Relaxed structures: Pnnm RuP2(001) on P63/mmc MoSe2(0001)

2 cells of RuP2(001) on 6 of MoSe2(0001), with [010] along [1-100]; the film is strained by −2.7% and −2.7% in the plane and +1.5% along its normal. The learned potential PET-MAD placed the film on the substrate, for up to three pairs of terminations. DFT then relaxed up to 6 Å on each side of the interface, with the rest of the substrate held and the rest of the film rigid, and the same atoms of each slab alone.

The interface (24 Mo, 64 P, 32 Ru and 48 Se atoms), relaxed in r2SCAN+rVV10:
168
Lattice="0 5.733 0 -9.9299 0 0 0 0 60.48" pbc="T T F"
Se -8.27 0.955 6.552
Se -4.96 0.955 6.552
Se -1.65 0.955 6.552
Se -9.925 3.822 6.552
Se -6.615 3.822 6.552
Se -3.305 3.822 6.552
Mo -9.927 1.91 8.207
Mo -6.617 1.91 8.207
Mo -3.307 1.91 8.207
Mo -8.272 4.777 8.207
Mo -4.962 4.777 8.207
Mo -1.652 4.777 8.207
Se -8.273 0.954 9.856
Se -4.963 0.954 9.856
Se -1.653 0.954 9.856
Se -9.928 3.821 9.856
Se -6.617 3.821 9.856
Se -3.308 3.821 9.856
Se -6.62 1.911 13.141
Se -3.31 1.911 13.141
Se 0 1.911 13.141
Se -8.275 4.777 13.141
Se -4.965 4.777 13.141
Se -1.655 4.777 13.141
Mo -8.275 0.956 14.8
Mo -4.965 0.956 14.8
Mo -1.655 0.956 14.8
Mo -6.62 3.822 14.8
Mo -3.31 3.822 14.8
Mo 0 3.822 14.8
Se -6.62 1.911 16.459
Se -3.31 1.911 16.459
Se 0 1.911 16.459
Se -8.275 4.777 16.459
Se -4.965 4.777 16.459
Se -1.655 4.777 16.459
Se -8.275 0.956 19.704
Se -4.965 0.956 19.704
Se -1.655 0.956 19.704
Se -6.62 3.822 19.704
Se -3.31 3.822 19.704
Se 0 3.822 19.704
Mo -6.62 1.911 21.363
Mo -3.31 1.911 21.363
Mo 0 1.911 21.363
Mo -8.275 4.777 21.363
Mo -4.965 4.777 21.363
Mo -1.655 4.777 21.363
Se -8.275 0.956 23.022
Se -4.965 0.956 23.022
Se -1.655 0.956 23.022
Se -6.62 3.822 23.022
Se -3.31 3.822 23.022
Se 0 3.822 23.022
Se -6.582 1.919 26.192
Se -8.259 4.786 26.228
Se -4.917 4.811 26.229
Se -9.92 1.911 26.28
Se -3.257 1.936 26.289
Se -1.623 4.812 26.267
Mo -8.209 0.982 27.882
Mo -4.962 1 27.891
Mo -9.913 3.838 27.905
Mo -6.58 3.812 27.852
Mo -3.271 3.876 27.919
Mo -1.623 0.944 27.963
Se -8.205 4.797 29.49
Se -4.973 4.806 29.496
Se -9.832 1.922 29.596
Se -6.604 1.948 29.586
Se -3.308 1.98 29.587
Se -1.613 4.782 29.64
Ru -9.074 2.01 32.023
Ru -4.04 1.983 32.017
P -4.853 4.122 32.112
P -9.887 4.164 32.121
P -8.256 5.618 32.105
P -3.218 5.552 32.1
P -5.719 1.284 33.413
P -0.759 1.281 33.434
P -7.388 2.716 33.402
P -2.422 2.704 33.429
Ru -6.549 4.865 33.483
Ru -1.593 4.862 33.558
Ru -9.031 2.001 34.969
Ru -4.081 1.996 34.971
P -9.837 4.141 34.985
P -4.888 4.138 34.976
P -8.22 5.594 34.969
P -3.271 5.59 34.989
P -5.744 1.278 36.427
P -0.774 1.278 36.424
P -7.368 2.721 36.425
P -2.405 2.72 36.424
Ru -6.555 4.866 36.425
Ru -1.589 4.866 36.441
Ru -9.04 2 37.904
Ru -4.075 2 37.904
P -9.847 4.149 37.902
P -4.882 4.149 37.902
P -8.222 5.585 37.901
P -3.257 5.585 37.901
P -5.742 1.279 39.368
P -0.777 1.279 39.368
P -7.367 2.716 39.37
P -2.402 2.716 39.37
Ru -6.552 4.864 39.369
Ru -1.587 4.864 39.369
Ru -9.04 2 40.837
Ru -4.075 2 40.837
P -9.847 4.149 40.835
P -4.882 4.149 40.835
P -8.222 5.585 40.834
P -3.257 5.585 40.834
P -5.742 1.279 42.301
P -0.777 1.279 42.301
P -7.367 2.716 42.302
P -2.402 2.716 42.302
Ru -6.552 4.864 42.301
Ru -1.587 4.864 42.301
Ru -9.04 2 43.769
Ru -4.075 2 43.769
P -9.847 4.149 43.767
P -4.882 4.149 43.767
P -8.222 5.585 43.766
P -3.257 5.585 43.766
P -5.742 1.279 45.234
P -0.777 1.279 45.234
P -7.367 2.716 45.235
P -2.402 2.716 45.235
Ru -6.552 4.864 45.234
Ru -1.587 4.864 45.234
Ru -9.04 2 46.702
Ru -4.075 2 46.702
P -9.847 4.149 46.7
P -4.882 4.149 46.7
P -8.222 5.585 46.699
P -3.257 5.585 46.699
P -5.742 1.279 48.166
P -0.777 1.279 48.166
P -7.367 2.716 48.167
P -2.402 2.716 48.167
Ru -6.552 4.864 48.166
Ru -1.587 4.864 48.166
Ru -9.038 1.999 49.626
Ru -4.073 1.999 49.626
P -9.848 4.15 49.633
P -4.883 4.15 49.633
P -8.22 5.581 49.632
P -3.256 5.581 49.632
P -5.745 1.274 51.09
P -0.78 1.274 51.09
P -7.363 2.721 51.09
P -2.398 2.721 51.09
Ru -6.553 4.864 51.069
Ru -1.588 4.864 51.069
Ru -9.038 1.999 52.498
Ru -4.073 1.999 52.498
P -9.851 4.149 52.592
P -4.886 4.149 52.592
P -8.215 5.587 52.586
P -3.25 5.587 52.586
Ru -6.556 4.866 53.891
Ru -1.591 4.866 53.891
P -5.762 1.278 53.971
P -0.797 1.278 53.971
P -7.345 2.717 53.973
P -2.38 2.717 53.973

The strained slab of Pnnm RuP2(001) alone (64 P and 32 Ru atoms), relaxed in r2SCAN+rVV10:
96
Lattice="0 5.733 0 -9.9299 0 0 0 0 35.84" pbc="T T F"
P -9.799 4.134 6.918
P -4.834 4.134 6.918
P -8.237 5.617 6.918
P -3.272 5.617 6.918
Ru -9.018 2.009 6.972
Ru -4.053 2.009 6.972
P -5.695 1.284 8.336
P -0.73 1.284 8.336
P -7.377 2.734 8.336
P -2.412 2.734 8.336
Ru -6.535 4.876 8.383
Ru -1.571 4.876 8.383
P -9.834 4.157 9.849
P -4.869 4.157 9.849
P -8.202 5.594 9.849
P -3.237 5.594 9.849
Ru -9.019 2.009 9.86
Ru -4.054 2.009 9.86
P -5.723 1.284 11.319
P -0.758 1.284 11.319
P -7.35 2.734 11.32
P -2.385 2.734 11.32
Ru -6.535 4.876 11.32
Ru -1.571 4.876 11.32
Ru -9.021 2.01 12.791
Ru -4.056 2.01 12.791
P -9.828 4.158 12.789
P -4.863 4.158 12.789
P -8.203 5.595 12.788
P -3.238 5.595 12.788
P -5.724 1.289 14.255
P -0.759 1.289 14.255
P -7.349 2.725 14.257
P -2.384 2.725 14.257
Ru -6.534 4.873 14.256
Ru -1.569 4.873 14.256
Ru -9.021 2.01 15.723
Ru -4.056 2.01 15.723
P -9.828 4.158 15.722
P -4.863 4.158 15.722
P -8.203 5.595 15.72
P -3.238 5.595 15.72
P -5.724 1.289 17.188
P -0.759 1.289 17.188
P -7.349 2.725 17.189
P -2.384 2.725 17.189
Ru -6.534 4.873 17.188
Ru -1.569 4.873 17.188
Ru -9.021 2.01 18.656
Ru -4.056 2.01 18.656
P -9.828 4.158 18.654
P -4.863 4.158 18.654
P -8.203 5.595 18.653
P -3.238 5.595 18.653
P -5.724 1.289 20.12
P -0.759 1.289 20.12
P -7.349 2.725 20.122
P -2.384 2.725 20.122
Ru -6.534 4.873 20.121
Ru -1.569 4.873 20.121
Ru -9.021 2.01 21.589
Ru -4.056 2.01 21.589
P -9.828 4.158 21.587
P -4.863 4.158 21.587
P -8.203 5.595 21.586
P -3.238 5.595 21.586
P -5.724 1.289 23.053
P -0.759 1.289 23.053
P -7.349 2.725 23.054
P -2.384 2.725 23.054
Ru -6.534 4.873 23.053
Ru -1.569 4.873 23.053
Ru -9.019 2.009 24.513
Ru -4.054 2.009 24.513
P -9.83 4.16 24.52
P -4.865 4.16 24.52
P -8.202 5.59 24.519
P -3.237 5.59 24.519
P -5.726 1.283 25.977
P -0.761 1.283 25.977
P -7.344 2.731 25.977
P -2.379 2.731 25.977
Ru -6.534 4.873 25.956
Ru -1.569 4.873 25.956
Ru -9.019 2.008 27.385
Ru -4.054 2.008 27.385
P -9.833 4.159 27.479
P -4.868 4.159 27.479
P -8.197 5.596 27.473
P -3.232 5.596 27.473
Ru -6.537 4.875 28.778
Ru -1.572 4.875 28.778
P -5.743 1.287 28.858
P -0.778 1.287 28.858
P -7.326 2.726 28.86
P -2.361 2.726 28.86
